Relaxed structures from a DFT study of Ag at the Σ11 (113)[1-10] symmetric tilt grain boundary in fcc Cu

They can include metastable forms and reference structures, such as a clean host or a free molecule. Learned potentials proposed many of the starting structures, and made any amorphous part.

A bicrystal and its third vector (AgCu175), relaxed in r2SCAN:
176
Lattice="5.0567 -8.3857 0 5.0567 8.3857 0 -0.0001 0 24.0461" pbc="T T T"
Cu 5.704 -6.264 0
Cu 1.912 -2.072 0
Cu 4.44 -2.073 0
Cu 6.968 -2.073 0
Cu 3.175 2.121 0
Cu 5.704 2.121 0
Cu 8.233 2.121 0
Cu 4.44 6.313 0
Cu 3.177 -3.99 1.196
Cu 5.704 -3.989 1.196
Cu 1.911 0.204 1.195
Cu 4.44 0.203 1.195
Cu 6.969 0.203 1.195
Cu 9.497 0.204 1.195
Cu 3.176 4.396 1.196
Cu 5.705 4.396 1.196
Cu 4.441 -5.906 2.205
Cu 3.176 -1.714 2.204
Cu 5.704 -1.714 2.203
Cu 8.232 -1.714 2.204
Cu 1.911 2.48 2.205
Cu 4.439 2.479 2.203
Cu 6.969 2.479 2.203
Cu 5.704 6.672 2.204
Cu 4.44 -3.618 3.329
Cu 6.967 -3.618 3.329
Cu 0.647 0.575 3.327
Cu 3.176 0.575 3.326
Cu 5.704 0.574 3.325
Cu 8.232 0.575 3.326
Cu 4.439 4.768 3.328
Cu 6.969 4.768 3.328
Cu 5.703 -5.529 4.377
Cu 1.912 -1.338 4.372
Cu 4.44 -1.338 4.374
Cu 6.966 -1.338 4.373
Cu 3.174 2.856 4.375
Cu 5.703 2.855 4.37
Cu 8.233 2.856 4.375
Cu 4.438 7.048 4.372
Cu 3.177 -3.239 5.475
Cu 5.703 -3.238 5.478
Cu 1.912 0.953 5.47
Cu 4.441 0.952 5.468
Cu 6.965 0.952 5.468
Cu 9.494 0.953 5.47
Cu 3.172 5.146 5.475
Cu 5.703 5.146 5.47
Cu 4.439 -5.148 6.536
Cu 6.966 -5.148 6.536
Cu 0.646 -0.958 6.525
Cu 3.177 -0.958 6.529
Cu 5.702 -0.957 6.535
Cu 8.228 -0.958 6.529
Cu 4.44 3.236 6.527
Cu 6.965 3.236 6.527
Cu 5.702 -7.054 7.619
Cu 1.909 -2.86 7.625
Cu 4.438 -2.857 7.639
Cu 6.965 -2.857 7.639
Cu 3.182 1.333 7.618
Cu 5.702 1.333 7.627
Cu 8.223 1.333 7.618
Cu 4.438 5.525 7.625
Cu 3.166 -4.767 8.677
Cu 5.702 -4.772 8.692
Cu 1.911 -0.584 8.669
Cu 4.438 -0.575 8.685
Cu 6.966 -0.575 8.684
Cu 9.493 -0.584 8.668
Cu 3.181 3.618 8.677
Cu 5.702 3.61 8.674
Cu 4.413 -6.687 9.757
Cu 3.164 -2.473 9.806
Cu 5.701 -2.475 9.812
Cu 8.237 -2.473 9.806
Cu 1.933 1.699 9.757
Cu 4.444 1.709 9.801
Cu 6.959 1.709 9.801
Cu 5.701 5.88 9.792
Cu 4.408 -4.37 10.81
Cu 6.993 -4.37 10.81
Cu 0.645 -0.28 10.796
Cu 3.169 -0.203 10.824
Cu 5.702 -0.204 10.825
Cu 8.234 -0.203 10.824
Cu 4.444 3.983 10.821
Cu 6.958 3.983 10.821
Ag 5.7 -6.361 12.023
Cu 1.913 -2.143 12.023
Cu 4.436 -2.113 12.023
Cu 6.964 -2.113 12.023
Cu 3.24 2.071 12.023
Cu 5.7 2.066 12.023
Cu 8.161 2.071 12.023
Cu 4.431 6.242 12.023
Cu 4.407 -4.37 13.237
Cu 6.993 -4.37 13.237
Cu 3.167 -0.203 13.223
Cu 5.699 -0.204 13.222
Cu 8.232 -0.203 13.223
Cu 4.443 3.983 13.226
Cu 6.957 3.983 13.226
Cu 0.643 -0.28 13.251
Cu 3.164 -2.473 14.241
Cu 5.7 -2.475 14.235
Cu 8.237 -2.472 14.241
Cu 4.442 1.709 14.246
Cu 6.958 1.709 14.246
Cu 4.412 -6.687 14.289
Cu 1.932 1.699 14.289
Cu 5.7 5.88 14.255
Cu 3.165 -4.767 15.37
Cu 5.7 -4.772 15.355
Cu 1.91 -0.584 15.378
Cu 4.436 -0.575 15.362
Cu 6.965 -0.575 15.362
Cu 9.491 -0.584 15.378
Cu 3.18 3.619 15.37
Cu 5.7 3.61 15.373
Cu 5.701 -7.054 16.428
Cu 1.908 -2.86 16.421
Cu 4.437 -2.857 16.408
Cu 6.965 -2.857 16.408
Cu 3.18 1.333 16.429
Cu 5.701 1.333 16.42
Cu 8.221 1.333 16.429
Cu 4.437 5.525 16.421
Cu 4.437 -5.148 17.51
Cu 6.965 -5.148 17.51
Cu 0.645 -0.958 17.522
Cu 3.176 -0.958 17.518
Cu 5.701 -0.957 17.512
Cu 8.227 -0.958 17.518
Cu 4.439 3.236 17.52
Cu 6.964 3.236 17.52
Cu 3.176 -3.239 18.572
Cu 5.702 -3.238 18.569
Cu 1.911 0.953 18.577
Cu 4.44 0.952 18.578
Cu 6.964 0.952 18.578
Cu 9.493 0.953 18.577
Cu 3.171 5.146 18.572
Cu 5.702 5.146 18.577
Cu 5.702 -5.529 19.669
Cu 1.911 -1.338 19.675
Cu 4.44 -1.338 19.673
Cu 6.965 -1.338 19.673
Cu 3.173 2.856 19.672
Cu 5.702 2.855 19.676
Cu 8.232 2.856 19.672
Cu 4.437 7.048 19.675
Cu 4.439 -3.617 20.718
Cu 6.966 -3.617 20.718
Cu 0.646 0.575 20.719
Cu 3.175 0.575 20.72
Cu 5.703 0.574 20.722
Cu 8.231 0.575 20.72
Cu 4.438 4.768 20.719
Cu 6.968 4.768 20.719
Cu 4.439 -5.906 21.842
Cu 3.175 -1.714 21.843
Cu 5.703 -1.714 21.844
Cu 8.231 -1.714 21.843
Cu 1.91 2.48 21.842
Cu 4.438 2.479 21.844
Cu 6.968 2.479 21.844
Cu 5.703 6.672 21.843
Cu 3.175 -3.989 22.851
Cu 5.703 -3.989 22.851
Cu 1.911 0.204 22.851
Cu 4.439 0.203 22.852
Cu 6.968 0.203 22.852
Cu 9.496 0.204 22.851
Cu 3.174 4.396 22.851
Cu 5.703 4.396 22.851

A bicrystal and its third vector (AgCu65), relaxed in r2SCAN:
66
Lattice="3.7926 -4.1928 -0.0002 3.7926 4.1928 -0.0002 -0.0015 0 24.2056" pbc="T T T"
Cu 1.903 -2.066 0.001
Cu 4.432 -2.067 0.001
Cu 3.168 2.127 0.001
Cu 1.901 0.207 1.198
Cu 4.43 0.207 1.198
Cu 6.958 0.207 1.198
Cu 3.166 -1.712 2.211
Cu 5.694 -1.711 2.211
Cu 4.43 2.481 2.212
Cu 0.637 0.578 3.338
Cu 3.166 0.578 3.337
Cu 5.695 0.578 3.337
Cu 1.903 -1.334 4.39
Cu 4.43 -1.335 4.39
Cu 3.165 2.858 4.39
Cu 3.165 -3.237 5.491
Cu 1.902 0.955 5.491
Cu 4.43 0.954 5.488
Cu 3.167 -0.954 6.559
Cu 5.692 -0.954 6.559
Cu 4.43 3.24 6.553
Cu 4.43 -2.855 7.652
Cu 3.17 1.334 7.651
Cu 5.689 1.334 7.651
Cu 1.9 -0.575 8.71
Cu 4.43 -0.576 8.732
Cu 6.959 -0.576 8.71
Cu 3.148 -2.481 9.808
Cu 1.919 1.712 9.807
Cu 4.43 1.698 9.839
Cu 0.636 -0.264 10.858
Cu 3.138 -0.179 10.878
Cu 5.721 -0.179 10.878
Ag 4.43 -2.168 12.103
Cu 3.216 2.063 12.103
Cu 5.645 2.064 12.103
Cu 0.637 -0.265 13.349
Cu 3.138 -0.179 13.329
Cu 5.722 -0.179 13.328
Cu 3.148 -2.481 14.4
Cu 1.92 1.712 14.4
Cu 4.43 1.698 14.368
Cu 1.9 -0.575 15.497
Cu 4.43 -0.576 15.475
Cu 6.959 -0.576 15.497
Cu 4.43 -2.856 16.554
Cu 3.17 1.333 16.556
Cu 5.69 1.334 16.556
Cu 3.167 -0.954 17.648
Cu 5.692 -0.954 17.648
Cu 4.43 3.24 17.654
Cu 3.165 -3.238 18.716
Cu 1.902 0.955 18.716
Cu 4.43 0.954 18.719
Cu 1.902 -1.335 19.817
Cu 4.43 -1.335 19.817
Cu 3.165 2.858 19.817
Cu 0.637 0.577 20.869
Cu 3.165 0.577 20.87
Cu 5.695 0.577 20.87
Cu 3.166 -1.712 21.996
Cu 5.694 -1.712 21.996
Cu 4.43 2.481 21.995
Cu 1.902 0.207 23.009
Cu 4.43 0.207 23.009
Cu 6.959 0.207 23.009

A bicrystal and its third vector (AgCu43), relaxed in r2SCAN:
44
Lattice="5.0567 0 -0.0001 -1.2642 4.1928 0 -0.0005 0 24.2267" pbc="T T T"
Cu 0.643 2.12 0
Cu 3.171 2.12 0
Cu 1.905 0.201 1.197
Cu 4.434 0.201 1.197
Cu -0.623 2.476 2.209
Cu 1.906 2.476 2.209
Cu 0.641 0.572 3.332
Cu 3.17 0.572 3.333
Cu 0.641 2.854 4.383
Cu 3.17 2.854 4.385
Cu 1.904 0.954 5.478
Cu 4.434 0.954 5.48
Cu -0.622 3.241 6.547
Cu 1.903 3.24 6.542
Cu 0.643 1.34 7.637
Cu 3.166 1.337 7.628
Cu 0.643 3.622 8.711
Cu 3.163 3.62 8.693
Cu 1.92 1.718 9.803
Cu 4.42 1.699 9.784
Cu -0.647 3.946 10.837
Cu 1.915 4.027 10.88
Ag 0.642 2.01 12.114
Cu 3.165 2.088 12.114
Cu 1.915 4.027 13.347
Cu -0.647 3.946 13.391
Cu 1.92 1.718 14.424
Cu 4.42 1.698 14.444
Cu 0.643 3.622 15.517
Cu 3.163 3.619 15.535
Cu 0.643 1.339 16.59
Cu 3.165 1.336 16.599
Cu -0.622 3.241 17.68
Cu 1.902 3.24 17.685
Cu 1.903 0.953 18.749
Cu 4.434 0.953 18.747
Cu 0.64 2.854 19.845
Cu 3.17 2.853 19.843
Cu 0.641 0.572 20.895
Cu 3.17 0.572 20.894
Cu -0.623 2.476 22.019
Cu 1.905 2.476 22.018
Cu 1.905 0.201 23.031
Cu 4.434 0.201 23.031
